Relaxed structures from a DFT study of the aqueous cleavage of the Si-O bond of Si(OSiH3)3-OSiH3 (a cluster model of SiO2) by water (helped by H3PO4); 3 further explicit waters

They can include metastable forms and fragments. Learned potentials proposed many of the starting structures.

The reactants' complex (23 H, 12 O, 1 P and 5 Si atoms, singlet), relaxed in B3LYP-D4 in a continuum of water:
41
pbc="F F F"
Si -1.124 -3.722 1.309
O -0.588 -2.636 0.188
Si -0.794 -1.469 -0.898
O 0.532 -0.509 -0.886
Si 2.186 -0.763 -0.86
O -1.006 -2.071 -2.377
Si -1.091 -3.361 -3.404
O -2.065 -0.541 -0.497
Si -3.261 0.357 -1.231
O -1.903 0.099 2.341
O 0.354 4.112 0.862
P 0.133 2.574 0.947
O -0.129 2.121 -0.551
O -1.21 2.48 1.735
O 1.253 1.786 1.547
O 2.631 4.831 -0.041
O 0.67 -0.529 2.897
O 3.799 2.568 0.879
H -0.167 -3.725 2.437
H -1.179 -5.064 0.684
H -2.471 -3.323 1.778
H 2.819 0.513 -1.245
H 2.512 -1.832 -1.832
H 2.596 -1.169 0.501
H 0.059 -3.302 -4.334
H -1.05 -4.618 -2.621
H -2.36 -3.27 -4.159
H -4.369 -0.545 -1.617
H -3.723 1.35 -0.238
H -2.707 1.026 -2.429
H -2.108 -0.27 1.463
H -1.013 -0.276 2.572
H 1.256 4.419 0.464
H 0.104 1.175 -0.722
H -1.516 1.526 1.99
H 2.651 4.865 -1.011
H 3.176 4.037 0.211
H 1.071 -1.287 2.447
H 0.977 0.264 2.397
H 4.135 1.99 0.177
H 2.921 2.188 1.126

The products' complex (23 H, 12 O, 1 P and 5 Si atoms, singlet), relaxed in B3LYP-D4 in a continuum of water:
41
pbc="F F F"
Si 0.404 3.69 -0.506
O -0.115 2.126 -0.765
Si 0.486 0.677 -1.218
O 1.447 0.865 -2.502
Si 1.88 0.464 -4.043
O -0.741 -0.298 -1.583
Si -1.69 -1.639 -1.47
O 2.018 -2.393 -0.011
Si 2.105 -3.229 -1.441
O 0.769 -3.427 2.029
O -1.683 -0.457 1.798
P -0.69 -0.15 2.981
O -1.412 0.731 4.055
O 0.433 0.798 2.415
O -0.205 -1.423 3.57
O 1.342 0.13 0.061
O -2.392 2.903 3.052
O -2.572 1.692 0.573
H 1.742 3.663 0.128
H 0.467 4.402 -1.801
H -0.587 4.325 0.388
H 2.087 1.716 -4.805
H 3.139 -0.315 -4
H 0.807 -0.343 -4.67
H -1.053 -2.636 -0.581
H -1.841 -2.208 -2.829
H -3.016 -1.25 -0.941
H 1.39 -2.455 -2.487
H 1.476 -4.563 -1.289
H 3.524 -3.374 -1.843
H 0.418 -2.7 2.606
H 1.358 -3.945 2.598
H -2.505 2.621 2.114
H -1.782 1.619 3.708
H 0.829 0.522 1.531
H -1.845 1.91 -0.046
H 1.653 -0.825 0.059
H -1.749 3.63 3.024
H 1.549 -2.811 0.782
H -3.375 1.616 0.035
H -2.07 0.344 1.323

An intermediate (23 H, 12 O, 1 P and 5 Si atoms, singlet), relaxed in B3LYP-D4 in a continuum of water:
41
pbc="F F F"
Si 0.072 -3.354 -1.702
O 0.734 -1.887 -1.41
Si 0.69 -0.773 -0.1
O -0.526 -1.594 0.705
Si -0.698 -2.225 2.23
O 2.279 -0.959 0.309
Si 3.511 -1.814 -0.383
O 0.248 0.511 -1.066
Si -0.209 0.497 -2.668
O 0.865 3.126 -0.411
O -2.856 1.661 -0.553
P -2.369 2.449 0.7
O -1.545 3.671 0.188
O -3.714 3.091 1.249
O -1.666 1.614 1.714
O -3.018 -0.887 -0.365
O 0.636 0.436 1.407
O 2.53 2.338 1.688
H 0.334 -4.306 -0.591
H 0.684 -3.892 -2.942
H -1.398 -3.261 -1.9
H 0.632 -2.571 2.782
H -1.378 -1.257 3.12
H -1.529 -3.444 2.103
H 4.714 -1.559 0.445
H 3.769 -1.357 -1.769
H 3.226 -3.268 -0.384
H 0.925 0.131 -3.547
H -1.351 -0.413 -2.9
H -0.617 1.887 -2.97
H 0.725 2.182 -0.65
H 1.472 3.076 0.358
H -2.929 0.639 -0.466
H -0.547 3.485 -0.023
H -3.606 3.659 2.032
H -2.151 -1.208 -0.034
H -3.114 -1.286 -1.245
H -0.232 0.931 1.522
H 1.375 1.09 1.513
H 3.44 2.107 1.441
H 2.594 2.735 2.571

An intermediate (23 H, 12 O, 1 P and 5 Si atoms, singlet), relaxed in B3LYP-D4 in a continuum of water:
41
pbc="F F F"
Si -3.457 1.014 -0.853
O -2.473 -0.016 -0.06
Si -0.931 -0.789 -0.282
O -0.44 -0.261 1.255
Si -1.403 0.523 2.376
O -1.62 -2.303 -0.411
Si -3.154 -2.872 -0.219
O 0.679 -1.563 -0.518
Si 0.991 -3.189 -0.503
O 0.3 2.643 -1.376
O 3.054 1.738 1.446
P 3.006 0.284 1.164
O 2.654 -0.04 -0.33
O 2.012 -0.552 2.043
O 4.431 -0.327 1.479
O 0.799 3.173 1.046
O 2.651 2.036 -2.188
O -0.612 0.2 -1.623
H -4.728 1.114 -0.092
H -3.767 0.538 -2.227
H -2.865 2.373 -0.956
H -1.877 1.845 1.918
H -2.538 -0.325 2.797
H -0.504 0.725 3.54
H -3.086 -4.338 -0.427
H -4.085 -2.291 -1.217
H -3.666 -2.603 1.146
H 0.525 -3.844 0.743
H 0.426 -3.886 -1.682
H 2.471 -3.305 -0.561
H 0.462 2.878 -0.373
H -0.167 1.749 -1.42
H 4.531 -1.277 1.29
H 1.842 -0.694 -0.468
H 1.038 -0.484 1.758
H 0.999 4.114 1.174
H 1.643 2.687 1.238
H 2.779 1.245 -1.619
H 1.234 2.462 -1.77
H 2.691 1.712 -3.102
H 0.156 -0.095 -2.135

An intermediate (23 H, 12 O, 1 P and 5 Si atoms, singlet), relaxed in B3LYP-D4 in a continuum of water:
41
pbc="F F F"
Si -3.745 0.929 -0.815
O -2.574 0.135 0.002
Si -1.075 -0.644 -0.163
O -0.502 -0.136 1.324
Si -1.317 0.858 2.396
O -1.677 -2.179 -0.271
Si -3.157 -2.87 -0.017
O 0.644 -1.624 -0.371
Si 0.768 -3.307 -0.315
O -0.4 2.964 -1.098
O 2.815 1.807 1.252
P 2.992 0.314 1.183
O 2.81 -0.326 -0.177
O 2.036 -0.421 2.223
O 4.442 -0.109 1.692
O 2.796 1.14 -2.429
O 2.145 3.056 -0.849
O -0.617 0.24 -1.497
H -5.043 0.673 -0.144
H -3.83 0.464 -2.223
H -3.487 2.391 -0.812
H -1.607 2.178 1.793
H -2.555 0.22 2.892
H -0.376 1.039 3.526
H -2.985 -4.325 -0.231
H -4.155 -2.341 -0.976
H -3.618 -2.617 1.368
H 0.215 -3.841 0.945
H 0.132 -3.922 -1.497
H 2.228 -3.559 -0.355
H -0.883 3.156 -0.278
H -0.544 2.002 -1.265
H 4.775 0.407 2.447
H 1.53 -1.099 -0.331
H 1.084 -0.401 1.935
H 2.889 0.516 -1.662
H 3.671 1.184 -2.843
H 2.442 2.391 -1.571
H 1.118 3.071 -0.9
H 2.404 2.588 0.039
H 0.215 -0.006 -1.93
